Relaxed structures: Ni3Be on amorphous SiO2

The learned potential PET-MAD made the oxide and the electrode by melting and quenching. DFT then relaxed the atoms toward forces of 0.1 eV/Å.

A periodic stack of oxide and electrode (Be30Ni89O68Si34), relaxed in r2SCAN:
221
Lattice="10.5 0 0 0 10.5 0 0 0 26.7204" pbc="T T T"
O 5.64 4.865 0.154
Si 0.688 6.467 0.306
O 1.294 2.163 0.463
Si 0.381 3.523 0.601
O 4.546 8.443 0.758
O 7.05 10.258 0.769
O 0.958 4.989 0.925
O 0.829 10.084 0.976
O 0.254 7.526 1.447
Si 5.588 5.572 1.599
O 6.832 6.683 1.7
O 9.754 3.321 1.752
O 4.123 6.2 1.908
Si 3.935 7.82 2.113
Si 0.928 8.87 2.067
Si 7.429 0.094 2.29
O 8.997 0.482 2.386
O 2.457 8.417 2.357
O 6.564 1.448 2.662
O 6.215 4.75 2.9
O 8.879 5.458 3.113
Si 7.351 5.967 3.106
Si 9.587 3.996 3.22
O 7.182 9.313 3.268
O 4.795 8.221 3.405
O 0.181 9.359 3.434
Si 9.931 0.294 3.707
O 0.64 1.379 3.858
O 0.548 4.004 3.962
Si 5.834 1.701 4.063
O 8.619 3.078 4.105
O 4.333 2.308 4.177
Si 6.194 8.381 4.194
O 7.019 6.97 4.323
O 5.561 0.194 4.562
Si 0.792 2.662 4.872
O 8.902 0.569 4.964
O 6.747 2.306 5.3
Si 8.6 2.139 5.482
O 2.205 2.629 5.633
Si 3.673 2.027 5.663
O 5.734 8.67 5.782
O 10.151 2.569 5.999
Si 5.241 10.19 6.061
O 3.697 0.381 6.174
O 4.662 2.705 6.728
O 6.151 0.508 7.142
O 8.042 2.243 7.095
Si 6.246 2.249 7.173
Ni 3.083 0.028 8.136
Ni 8.084 3.818 8.414
Ni 8.981 1.544 8.649
Ni 0.869 0.894 8.672
Ni 1.227 9.08 8.658
Ni 5.854 3.471 9.046
Ni 6.49 5.939 8.962
Ni 1.654 6.637 9.043
Be 3.315 8.44 8.969
Ni 0.342 3.348 9.062
Ni 5.456 8.105 9.105
Ni 7.864 8.057 9.12
Be 9.398 9.918 9.112
Ni 6.809 10.365 9.059
Ni 4.03 6.223 9.172
Ni 9.03 5.742 9.362
Ni 2.494 4.348 9.526
Be 5.265 1.608 9.64
Ni 10.094 7.774 9.559
Be 7.444 2.127 10.049
Ni 4.58 10.153 10.032
Be 1.782 2.234 10.335
Be 9.203 3.697 10.273
Ni 2.271 10.463 10.313
Be 0.58 5.161 10.518
Be 1.851 8.201 10.531
Ni 10.147 1.463 10.576
Ni 7.226 4.47 10.636
Be 7.547 6.605 10.723
Ni 4.594 4.463 10.843
Be 5.402 6.528 10.838
Ni 6.571 8.868 10.949
Ni 8.271 0.111 10.967
Ni 0.061 9.641 10.952
Ni 2.675 6.092 11.109
Ni 3.814 1.884 11.237
Ni 3.995 8.203 11.292
Be 6.025 0.53 11.385
Ni 6.04 2.665 11.636
Ni 0.418 7.144 11.668
Ni 8.765 8.038 11.651
Ni 0.178 3.326 11.824
Ni 2.447 3.817 11.843
Ni 9.179 5.469 11.839
Ni 8.41 2.699 11.997
Be 3.672 10.427 12.13
Ni 1.439 1.113 12.282
Ni 1.857 9.184 12.409
Be 6.327 5.07 12.499
Ni 6.638 7.223 12.644
Be 9.646 0.921 12.757
Ni 4.385 6.203 12.809
Be 7.77 9.498 12.878
Ni 5.509 9.575 12.937
Be 0.732 5.107 12.958
Ni 7.307 1.026 13.16
Ni 4.599 3.735 13.173
Ni 10.077 9.247 13.217
Be 2.981 2.277 13.312
Ni 2.053 6.831 13.273
Be 9.286 4.096 13.459
Ni 3.631 8.475 13.679
Ni 5.041 1.433 13.784
Ni 6.953 3.38 13.784
Ni 10.157 6.85 13.912
Ni 0.937 2.945 14.032
Ni 2.66 4.644 14.044
Ni 7.968 5.712 14.097
Ni 2.909 0.261 14.16
Ni 8.118 8.078 14.44
Ni 9.191 2.297 14.511
Ni 0.573 0.542 14.555
Ni 5.676 5.3 14.717
Ni 5.58 7.754 14.673
Ni 1.449 8.714 14.669
Be 3.626 6.518 14.837
Ni 8.784 0.017 14.897
Ni 6.565 10.012 14.951
Be 7.035 1.698 15.258
Ni 10.112 4.705 15.316
Be 9.973 8.766 15.342
Be 4.475 9.721 15.259
Be 5.253 3.178 15.386
Ni 2.984 2.43 15.468
Ni 1.457 6.312 15.55
Ni 7.941 3.936 15.843
Be 1.552 4.108 15.864
Ni 4.887 1.096 16.194
Ni 3.648 4.69 16.175
Ni 7.181 6.678 16.209
Ni 9.529 6.822 16.233
Ni 3.223 8.223 16.199
Ni 0.705 2.093 16.366
Ni 2.131 10.384 16.369
Be 8.108 8.937 16.488
Ni 4.854 6.593 16.628
Ni 8.804 1.619 16.748
Be 1.045 8.14 16.695
Ni 5.851 8.714 16.822
Ni 10.32 10.276 16.889
Be 6.778 0.277 16.989
Ni 6.069 4.641 17.049
Ni 6.713 2.438 17.295
Be 2.75 6.423 17.418
Ni 4.452 3.038 17.605
Ni 2.798 1.514 17.793
Ni 8.276 5.443 17.838
Ni 3.998 9.897 17.771
Ni 2.178 3.932 17.859
Ni 0.664 6.229 17.881
Ni 9.819 8.317 18.017
Be 6.203 6.31 18.337
Ni 8.282 10.228 18.273
Ni 7.54 7.918 18.355
Ni 2.2 8.43 18.396
Ni 4.233 5.263 18.493
Ni 5.349 1.047 18.574
Ni 4.545 7.754 18.614
Be 6.098 9.511 18.797
O 8.718 4.668 19.635
O 0.734 3.289 19.936
O 0.573 6.012 19.944
Si 10.289 4.58 20.214
O 1.923 0.869 20.906
O 1.903 8.51 20.916
Si 1.348 6.938 21.133
Si 1.009 2.216 21.178
Si 8.157 5.007 21.214
O 10.013 1.504 21.341
O 9.024 9.047 21.3
O 8.086 6.605 21.412
O 2.471 5.859 21.611
O 6.832 4.287 21.745
O 9.648 4.505 21.75
Si 1.8 9.965 21.768
Si 9.476 0.031 21.893
O 0.136 7.113 22.169
Si 9.103 7.645 22.151
O 1.758 3.259 22.267
O 4.262 4.047 22.515
O 8.076 0.381 22.592
Si 2.721 4.58 22.623
O 0.374 10.025 22.576
Si 5.811 3.754 22.921
O 2.84 10.109 22.992
O 6.15 2.168 23.131
Si 7.46 1.379 23.681
O 8.697 7.646 23.711
O 8.652 2.434 24.034
O 2.469 5.335 24.072
O 1.927 8.086 24.238
O 6.115 4.502 24.308
Si 2.369 9.659 24.493
Si 2.662 6.755 24.866
O 7.207 0.522 25.021
O 4.233 7.124 25.06
O 1.304 0.165 25.218
Si 8.744 7.261 25.289
O 3.68 9.689 25.421
O 6.148 8.761 25.456
Si 8.997 2.648 25.6
O 7.645 6.111 25.618
Si 6.807 4.731 25.75
O 10.21 3.68 25.841
O 10.132 6.607 25.807
Si 4.645 8.477 25.88
O 8.593 8.731 25.993
Si 7.309 9.73 26.004
O 9.583 1.229 26.238
O 7.673 3.411 26.186
O 2.139 6.758 26.391
Si 0.638 0.758 26.599

A periodic stack of oxide and electrode (Be30Ni89O68Si34), relaxed in r2SCAN:
221
Lattice="10.5 0 0 0 10.5 0 0 0 24.7384" pbc="T T T"
Si 3.741 6.276 0.383
O 8.973 2.964 0.457
Si 6.529 5.095 0.481
O 2.87 4.912 0.576
Si 4.025 0.432 0.836
O 5.362 9.985 0.76
O 7.961 10.243 0.817
O 5.232 5.95 0.868
Si 0.14 7.268 1.054
O 2.707 10.064 1.142
O 0.945 3.086 1.169
O 9.037 7.336 1.222
O 3.159 7.474 1.287
O 0.579 5.746 1.406
Si 1.633 4.528 1.53
Si 9.967 2.618 1.68
O 7.534 5.248 1.765
O 4.213 1.535 2.025
O 0.832 8.358 2.039
Si 2.401 8.72 1.972
O 9.808 1.045 2.153
Si 8.303 0.379 2.255
Si 8.179 6.612 2.408
O 7.385 1.707 2.461
O 9.582 3.575 2.932
O 6.956 7.545 2.9
O 2.143 4.298 3.054
O 5.654 3.366 3.426
Si 4.545 2.121 3.493
O 2.95 9.033 3.46
O 7.892 9.892 3.478
O 9.162 6.553 3.678
Si 6.861 2.317 3.852
O 3.781 6.552 3.876
Si 6.956 8.659 4.076
Si 3.944 8.129 4.35
O 5.346 8.888 4.321
O 5.677 1.231 4.393
O 3.223 2.341 4.369
O 1.084 6.393 4.44
Si 9.632 3.411 4.538
Si 2.122 3.521 4.469
O 8.164 2.61 4.814
O 0.666 2.858 4.803
Si 2.585 6.268 4.988
Si 10.039 6.417 5.081
O 9.527 4.792 5.336
O 2.692 4.695 5.515
O 7.489 8.264 5.523
O 3.091 7.705 5.759
Ni 5.467 0.992 6.468
Be 8.084 7.495 6.721
Ni 7.885 1.764 6.798
Ni 10.254 7.233 7.1
Be 9.732 9.296 7.068
Ni 7.142 9.693 7.098
Ni 0.566 0.551 7.189
Ni 8.951 5.116 7.31
Ni 2.276 8.687 7.353
Ni 3.106 4.681 7.627
Be 6.583 5.215 7.574
Ni 5.369 3.323 7.697
Ni 10.023 2.754 7.78
Ni 1.975 2.417 7.856
Ni 0.789 4.895 8.08
Be 2.429 0.168 8.243
Ni 4.772 9.663 8.194
Ni 8.935 0.395 8.301
Be 6.38 1.196 8.339
Ni 4.166 1.482 8.381
Be 1.622 6.917 8.444
Ni 7.614 3.386 8.48
Ni 6.206 7.553 8.551
Ni 8.618 8.358 8.682
Ni 3.751 7.464 8.901
Ni 0.517 9.164 8.884
Ni 4.918 5.344 8.991
Ni 7.752 5.863 9.197
Be 0.536 0.979 9.254
Ni 10.101 6.606 9.306
Be 9.535 4.428 9.442
Ni 6.931 9.819 9.381
Be 3.471 3.419 9.451
Ni 1.043 3.324 9.775
Ni 9.399 2.228 9.923
Ni 2.574 5.438 9.885
Ni 2.536 1.487 10.043
Ni 3.085 9.498 10.031
Ni 7.324 1.495 10.198
Ni 5.598 3.232 10.166
Be 5.25 8.72 10.229
Ni 5.019 0.69 10.45
Be 9.174 10.421 10.404
Ni 1.507 7.572 10.571
Ni 7.369 7.801 10.739
Ni 7.856 3.886 10.815
Ni 6.089 5.758 10.936
Ni 9.691 8.246 10.945
Ni 0.507 5.326 11.041
Be 0.979 9.799 11.03
Be 8.849 5.932 11.063
Ni 4.056 7.051 11.229
Be 4.122 4.684 11.322
Ni 0.551 1.362 11.498
Be 10.213 3.388 11.518
Be 4.119 2.444 11.586
Ni 7.066 10.087 11.682
Ni 2.096 3.51 11.915
Ni 2.954 0.61 12.066
Be 6.356 1.873 12.056
Ni 8.647 1.856 12.233
Ni 4.749 9.585 12.168
Ni 2.58 8.765 12.282
Be 5.95 7.756 12.367
Ni 9.477 10.086 12.501
Ni 6.174 4.025 12.57
Ni 2.19 6.221 12.568
Ni 7.489 6.168 12.724
Be 0.58 8.306 12.652
Ni 8.865 4.276 12.875
Ni 9.912 6.596 12.852
Be 0.564 4.683 13.127
Be 4.993 5.782 13.079
Ni 7.984 8.43 13.206
Ni 3.979 3.675 13.439
Ni 1.103 10.352 13.418
Be 4.831 1.017 13.465
Be 2.381 1.95 13.572
Ni 0.132 2.535 13.585
Ni 4.127 7.71 13.645
Ni 7.317 0.546 13.762
Ni 5.834 9.26 14.189
Ni 6.185 2.504 14.368
Be 8.443 2.642 14.379
Be 7.415 4.789 14.448
Ni 3.312 10.264 14.35
Ni 6.219 6.956 14.548
Ni 1.96 8.09 14.481
Ni 10.027 8.675 14.548
Ni 9.553 0.684 14.585
Ni 3.294 5.73 14.617
Ni 1.86 3.776 14.7
Ni 0.815 6.132 14.768
Ni 8.691 6.644 14.828
Ni 9.754 4.401 15.029
Ni 5.418 4.614 15.195
Be 7.925 9.564 15.26
Ni 1.366 1.168 15.425
Ni 3.771 2.246 15.38
Ni 5.473 0.492 15.671
Ni 3.946 8.635 15.924
Be 1.608 9.551 15.949
Ni 7.714 1.369 16.034
Ni 10.001 2.453 16.173
Be 4.765 6.494 16.236
Ni 7.668 3.78 16.313
Ni 6.234 8.465 16.392
Be 5.657 2.721 16.467
Ni 7.079 6.138 16.543
Ni 2.54 6.772 16.531
Ni 0.375 7.715 16.509
Ni 9.995 10.041 16.496
Ni 3.281 0.336 16.649
Ni 3.447 4.431 16.586
Be 1.972 2.728 16.675
Ni 1.059 4.746 16.715
Ni 8.553 8.044 16.682
Ni 9.412 5.772 16.875
Ni 5.581 4.668 17.562
O 7.525 10.168 18.885
O 9.425 1.496 19.198
O 1.799 1.784 19.367
O 6.658 7.233 19.385
O 4.455 2.47 19.632
O 7.009 2.343 19.703
Si 7.076 8.786 19.706
Si 7.957 1.025 19.755
O 5.806 4.75 19.93
O 1.3 5.721 19.914
Si 0.278 1.853 20.01
Si 5.756 3.138 20.345
Si 3.066 2.124 20.37
O 0.115 3.366 20.641
Si 6.431 6.138 20.608
O 6.006 9.463 20.799
O 8.227 8.623 20.903
Si 1.316 4.419 20.959
O 0.339 0.699 21.124
O 2.64 3.505 21.108
O 3.071 7.332 21.105
Si 1.587 6.731 21.201
O 7.935 0.63 21.365
O 3.359 0.94 21.43
O 7.773 5.607 21.361
O 0.631 7.952 21.629
O 5.511 6.895 21.716
Si 7.325 9.673 21.802
O 5.581 2.999 21.975
O 1.388 5.451 22.241
Si 4.15 7.598 22.279
Si 0.267 0.489 22.703
O 4.029 9.181 22.708
Si 3.256 0.114 22.811
O 7.929 2.928 22.808
Si 8.416 5.769 22.851
O 9 7.238 22.975
Si 10.274 8.176 22.989
O 9.791 9.739 23.074
O 9.587 4.675 23.235
O 1.696 10.429 23.18
O 10.37 1.94 23.317
Si 6.429 2.721 23.345
O 6.971 9.328 23.329
Si 9.296 3.119 23.616
O 3.748 6.744 23.586
O 6.408 1.219 23.892
O 7.232 5.735 23.927
O 3.81 1.008 24.069
O 0.61 7.725 24.304
Si 6.674 10.304 24.589
O 6.07 3.627 24.653

A periodic stack of oxide and electrode (Be30Ni89O68Si34), relaxed in r2SCAN:
221
Lattice="10.5 0 0 0 10.5 0 0 0 26.6752" pbc="T T T"
O 6.747 7.169 0.083
O 5.275 4.956 0.301
Si 3.414 8.077 0.456
Si 5.142 3.409 0.749
O 6.655 2.855 0.909
O 9.318 3.566 0.868
Si 0.188 4.454 0.944
Si 5.781 6.308 1.031
O 1.528 3.588 1.24
O 7.163 9.585 1.161
O 4.485 7.228 1.332
O 2.77 9.178 1.437
Si 8.093 2.844 1.66
O 2.426 1.256 1.923
O 8.502 1.301 1.878
O 4.148 3.333 2.041
O 10.47 5.516 2.149
Si 2.596 2.837 2.192
O 6.637 5.888 2.35
Si 7.926 10.366 2.343
Si 2.514 10.281 2.571
O 9.145 9.424 2.793
O 7.817 3.596 3.078
O 1.159 9.902 3.34
O 6.91 0.111 3.576
Si 7.345 5.069 3.557
O 2.255 3.193 3.731
Si 10.261 5.996 3.675
O 3.692 10.338 3.686
O 0.142 7.543 3.81
Si 10.351 9.109 3.807
O 8.694 5.798 4.096
O 4.826 7.223 4.338
O 0.833 5.238 4.625
O 6.183 4.933 4.711
O 0.002 1.597 4.822
Si 2.061 4.251 4.932
Si 4.883 5.786 5.128
Si 6.689 0.079 5.175
O 3.49 5.001 5.193
Si 3.812 0.104 5.279
O 9.92 9.582 5.306
O 5.27 0.813 5.515
O 6.493 8.997 5.609
Si 5.125 8.14 5.678
Si 9.605 0.59 5.803
O 2.524 0.897 5.825
O 7.998 0.767 5.875
Si 1.183 1.789 5.985
O 3.894 9.129 5.994
O 1.633 3.319 6.195
O 5.176 6.683 6.567
O 0.101 1.079 7.073
Be 5.409 6.366 8.161
Ni 1.412 8.858 8.423
Be 9.07 5.455 8.586
Ni 1.004 6.44 8.582
Ni 7.785 9.225 8.642
Ni 9.66 7.748 8.658
Be 4.854 3.936 8.885
Ni 7.509 6.992 8.928
Ni 3.167 7.237 8.856
Ni 10.463 1.687 9.034
Ni 6.84 4.776 9.026
Ni 4.17 1.526 9.075
Ni 2.724 4.747 9.129
Ni 8.587 3.146 9.179
Ni 0.332 4.378 9.347
Ni 5.822 10.408 9.259
Ni 2.122 2.473 9.353
Ni 3.517 9.679 9.466
Ni 8.069 0.836 9.572
Ni 5.363 8.039 9.638
Ni 9.924 9.856 9.605
Ni 6.264 2.404 9.659
Be 1.524 10.449 9.995
Ni 4.664 5.775 10.117
Be 10.053 6.438 10.289
Be 2.029 6.168 10.489
Ni 1.005 8.136 10.534
Be 7.092 9.051 10.611
Ni 4.017 3.286 10.682
Ni 8.611 4.877 10.733
Be 3.399 7.962 10.791
Be 9.784 1.058 10.94
Ni 6.923 6.644 11.038
Be 6.539 0.631 11.115
Be 3.691 0.947 11.109
Ni 10.224 3.075 11.079
Be 1.819 3.721 11.086
Ni 9.017 8.203 11.117
Ni 6.199 4.307 11.215
Ni 1.446 1.505 11.422
Ni 7.909 2.415 11.494
Ni 5.04 9.591 11.484
Ni 0.476 5.367 11.876
Ni 2.549 9.667 11.909
Ni 0.205 9.871 11.961
Ni 5.516 2.093 12.133
Ni 3.099 5.059 12.086
Ni 8.345 10.497 12.059
Ni 4.837 7.208 12.164
Be 8.764 6.256 12.411
Ni 2.221 7.211 12.448
Ni 7.107 8.366 12.703
Ni 3.191 2.515 12.788
Ni 9.131 3.946 12.905
Be 4.788 4.1 12.948
Ni 10.488 7.644 12.924
Ni 10.112 1.479 13.092
Ni 1.059 3.494 13.312
Ni 6.861 3.731 13.336
Ni 6.596 6.088 13.291
Ni 6.463 0.193 13.439
Ni 4.051 0.349 13.392
Be 1.847 0.731 13.381
Be 5.256 8.928 13.541
Be 9.009 9.169 13.558
Be 7.913 1.916 13.654
Be 3.992 6.075 13.739
Be 1.847 5.568 13.87
Ni 3.239 8.483 13.998
Ni 10.237 5.57 14.139
Ni 0.515 9.773 14.348
Ni 8.512 7.238 14.357
Ni 5.182 2.359 14.462
Ni 3.214 3.99 14.669
Ni 8.821 0.413 14.848
Be 3.218 1.768 14.88
Ni 8.104 5.02 14.851
Ni 9.596 3.01 14.989
Ni 5.524 4.88 14.998
Ni 5.223 7.335 14.961
Ni 1.117 7.511 15.029
Ni 1.116 1.843 15.122
Ni 7.107 8.98 15.237
Ni 2.543 10.295 15.398
Ni 4.837 9.758 15.49
Ni 7.152 3.096 15.595
Ni 6.646 0.88 15.685
Ni 3.122 6.199 15.657
Ni 1.045 4.571 15.865
Ni 9.489 8.771 15.89
Be 3.129 8.26 16.158
Be 10.436 0.427 16.318
Ni 9.737 6.394 16.297
Ni 7.11 6.613 16.262
Be 2.488 2.953 16.576
Ni 4.333 1.264 16.72
Ni 4.685 3.528 16.677
Be 9.055 4.296 16.675
Ni 8.563 1.82 16.912
Be 4.937 5.833 16.87
Be 8.201 10.213 16.859
Be 5.435 8.149 16.955
Ni 1.22 9.152 17.043
Ni 0.223 2.64 17.23
Ni 1.431 6.72 17.218
Ni 1.967 0.983 17.31
Ni 6.765 4.516 17.395
Be 6.367 2.19 17.47
Ni 2.889 4.886 17.52
Ni 6.073 10.241 17.558
Ni 7.584 8.342 17.737
Ni 3.657 9.687 17.666
Be 9.781 7.967 17.924
Ni 3.696 7.217 18.002
Ni 0.185 4.87 18.098
Ni 8.554 6.074 18.326
Ni 8.549 3.538 18.518
Ni 6.136 6.569 18.456
O 0.169 8.913 18.734
Ni 5.348 8.662 19.04
O 0.95 1.872 20.189
O 0.336 4.575 20.214
Si 9.893 6.011 20.152
Si 0.551 8.667 20.271
O 0.651 7.068 20.517
O 1.773 9.736 20.625
Si 0.253 3.146 20.961
O 9.186 2.793 21.125
Si 1.577 0.739 21.214
O 9.798 9.051 21.237
O 8.906 5.989 21.493
O 2.868 1.517 21.845
O 6.637 2.686 21.814
O 8.296 0.463 22.047
O 3.658 6.846 22.032
Si 8.126 2.048 22.086
O 6.48 7.153 22.07
O 0.456 0.581 22.4
O 1.018 3.292 22.4
O 3.446 4.214 22.428
Si 9.639 10.134 22.403
Si 7.788 6.306 22.6
Si 2.557 2.877 22.72
Si 5.046 7.314 22.813
O 7.131 4.969 23.216
Si 3.417 5.656 23.173
Si 6.761 3.428 23.298
O 4.905 8.815 23.374
O 8.147 2.598 23.648
O 8.443 7.102 23.847
O 9.534 9.491 23.858
O 4.783 6.149 23.974
O 5.495 3.116 24.219
O 2.183 5.687 24.219
O 2.902 2.481 24.251
O 4.712 0.59 24.585
Si 9.439 8.091 24.634
Si 4.37 2.132 24.834
O 0.401 7.449 24.784
Si 5.059 9.543 24.803
O 6.583 9.384 25.309
Si 1.352 6.341 25.454
O 4.09 8.866 25.899
O 8.886 8.438 26.119
O 0.452 5.229 26.223
O 4.349 2.461 26.4
O 2.312 7.052 26.547
Si 7.343 8.651 26.529

A periodic stack of oxide and electrode (Be30Ni89O68Si34), relaxed in r2SCAN:
221
Lattice="10.5 0 0 0 10.5 0 0 0 27.4918" pbc="T T T"
O 5.484 0.823 0.035
O 8.536 7.767 0.462
Si 9.982 7.025 0.648
Si 7.083 8.217 1.004
O 3.344 10.223 1.005
O 0.33 8.121 1.442
Si 6.085 0.656 1.522
O 10.248 5.648 1.531
O 6.9 9.757 1.613
O 6.721 2.07 2.111
O 6.859 7.078 2.106
O 2.323 5.41 2.341
O 1.272 10.28 2.325
O 4.484 3.722 2.413
Si 2.882 0.102 2.54
O 4.778 0.939 2.6
Si 0.747 5.062 2.697
Si 0.314 9.086 2.709
O 0.68 3.448 2.903
Si 5.358 2.483 2.982
Si 3.7 4.998 3.106
O 2.491 1.566 3.23
O 9.354 9.669 3.202
O 4.758 6.207 3.265
Si 6.282 6.691 3.527
O 3.436 9.448 3.59
Si 1.123 2.208 3.868
O 0.891 8.304 4.001
O 0.298 5.666 4.14
O 10.24 1.406 4.196
O 7.167 5.557 4.308
O 6.439 8.028 4.433
Si 9.302 0.118 4.539
O 5.572 2.747 4.546
O 3.273 4.617 4.604
O 7.756 0.473 4.965
Si 3.75 9.393 5.184
O 4.896 0.068 5.334
O 1.699 2.627 5.345
Si 0.836 8.731 5.56
O 10.099 9.802 5.741
Si 0.2 5.78 5.75
Si 6.418 0.278 5.934
Si 2.592 3.868 5.852
Si 7.515 5.444 5.91
O 4.455 8.109 5.949
O 2.269 9.447 5.908
Si 6.094 8.035 6.033
O 9.141 5.368 6.149
Si 5.578 3.02 6.155
O 0.504 7.302 6.291
O 1.437 4.905 6.416
O 6.684 4.16 6.466
O 6.817 6.728 6.65
O 4.01 3.382 6.658
O 6.691 9.381 6.721
O 6.192 1.646 6.795
Ni 0.187 0.802 8.05
Ni 1.227 6.71 8.724
Ni 3.939 3.312 8.903
Ni 10.159 4.62 9.044
Ni 0.884 9.294 9.032
Ni 1.604 2.624 9.076
Ni 3.063 8.545 9.162
Ni 7.803 1.842 9.511
Ni 6.345 3.771 9.548
Be 1.896 4.761 9.525
Ni 5.525 1.398 9.56
Be 3.299 6.509 9.576
Ni 10.013 2.216 9.739
Ni 9.745 7.864 9.692
Ni 9.306 10.329 9.854
Be 1.108 0.631 9.954
Ni 3.278 1.262 10.127
Ni 4.938 9.466 10.15
Ni 8.275 6.043 10.191
Be 8.508 3.737 10.433
Ni 6.022 6.893 10.383
Ni 4.493 5.014 10.524
Be 7.813 8.354 10.582
Ni 7.026 0.014 10.719
Be 0.103 5.988 10.656
Ni 1.449 7.749 10.734
Be 4.804 2.743 10.983
Ni 2.795 3.388 10.992
Ni 0.426 3.909 11.103
Ni 2.659 9.834 11.177
Be 6.667 4.901 11.306
Ni 3.882 7.665 11.377
Ni 2.344 5.686 11.463
Ni 0.369 9.698 11.579
Ni 8.862 1.562 11.656
Ni 6.796 2.691 11.72
Ni 1.189 1.684 11.79
Ni 4.98 0.533 11.902
Ni 9.606 7.442 12.007
Ni 6.169 8.625 12.069
Ni 8.876 4.938 12.215
Ni 8.631 9.679 12.204
Be 7.463 6.783 12.337
Be 3.237 1.786 12.536
Ni 5.285 6.153 12.519
Ni 4.539 3.906 12.808
Be 1.922 3.735 12.934
Be 3.854 9.414 12.86
Be 6.949 0.392 12.968
Ni 0.496 5.623 12.952
Ni 2.031 7.861 12.976
Ni 10.235 3.141 13.209
Ni 10.183 0.791 13.375
Be 5.482 2.003 13.358
Ni 6.932 4.687 13.486
Ni 1.853 10.299 13.478
Ni 2.955 5.591 13.677
Ni 7.895 2.35 13.837
Be 4.24 7.458 13.781
Ni 10.333 8.893 13.847
Be 7.809 8.644 13.873
Ni 8.994 6.783 14.212
Ni 5.549 9.404 14.175
Ni 3.954 0.758 14.342
Ni 1.577 1.968 14.32
Be 0.829 7.011 14.542
Ni 6.538 7.067 14.464
Ni 8.425 0.047 14.602
Be 3.513 3.045 14.563
Ni 9.247 4.552 14.708
Ni 3.103 8.883 14.908
Ni 5.773 3.244 14.994
Ni 1.295 4.533 14.972
Ni 4.916 5.472 14.955
Be 9.806 2.118 15.236
Ni 6.34 0.933 15.342
Be 0.202 0.015 15.396
Be 7.215 5.117 15.537
Ni 2.652 6.69 15.767
Be 4.832 7.744 15.877
Ni 9.206 8.688 15.898
Ni 7.965 3.075 16.085
Ni 6.898 8.95 16.099
Ni 2.34 0.308 16.187
Be 3.491 4.513 16.194
Ni 10.336 6.248 16.248
Ni 1.074 8.588 16.16
Ni 4.647 9.976 16.293
Ni 2.073 2.84 16.439
Ni 4.298 1.938 16.503
Be 8.242 6.989 16.586
Ni 10.291 3.809 16.724
Ni 8.385 0.702 16.827
Ni 6.242 6.419 16.912
Ni 5.596 4.154 17.091
Ni 0.342 1.363 17.182
Be 6.519 2.077 17.203
Be 3.18 8.529 17.2
Ni 1.745 5.049 17.38
Ni 8.246 4.975 17.529
Be 10.034 9.894 17.48
Be 6.208 0.009 17.608
Ni 3.961 6.195 17.642
Ni 5.402 8.348 17.984
Be 2.611 1.533 18.089
Ni 1.674 7.232 18.075
Ni 9.941 7.78 18.081
Ni 9.014 2.587 18.213
Ni 3.499 3.656 18.245
Ni 7.967 9.206 18.234
Be 10.272 5.492 18.297
Ni 1.597 9.858 18.264
Ni 3.99 10.316 18.445
Ni 1.014 3.166 18.609
Ni 5.062 1.872 18.744
Ni 7.571 6.914 18.774
Ni 6.94 3.342 18.853
Ni 5.763 5.37 19.036
Ni 7.373 0.97 19.16
Si 0.644 8.27 20.013
O 8.108 9.934 20.127
O 1.025 9.934 20.304
O 7.332 7.473 20.72
O 1.913 7.643 20.886
O 9.876 8.1 21.086
Si 8.388 8.738 21.138
O 5.819 5.239 21.188
O 3.252 5.474 21.242
O 4.676 7.63 21.371
O 1.835 1.611 21.547
Si 6.091 6.844 21.567
Si 1.269 0.102 21.75
Si 3.149 7.048 21.659
O 4.037 3.071 21.834
Si 4.448 4.628 21.918
Si 2.647 2.587 22.553
O 8.021 8.995 22.716
O 2.203 9.733 22.825
O 10.484 10.494 22.8
O 1.742 3.872 23.012
O 6.588 6.872 23.103
O 2.979 7.07 23.287
O 4.612 5.041 23.488
O 2.997 1.804 23.926
Si 7.493 7.984 23.864
Si 0.954 9.726 23.921
O 0.188 5.497 24.434
Si 3.732 6.109 24.358
Si 1.396 4.405 24.524
O 0.54 8.273 24.486
O 8.682 7.229 24.667
O 6.517 8.754 24.903
Si 10.235 6.956 25.03
O 1.199 0.275 25.146
O 2.648 5.223 25.171
Si 2.087 1.64 25.264
O 1.202 3.022 25.402
O 4.589 6.983 25.402
Si 5.315 8.335 25.905
O 4.226 9.534 26.064
O 3.095 1.429 26.507
O 10.48 6.802 26.627
Si 4.001 0.243 27.123
O 5.967 8.059 27.356
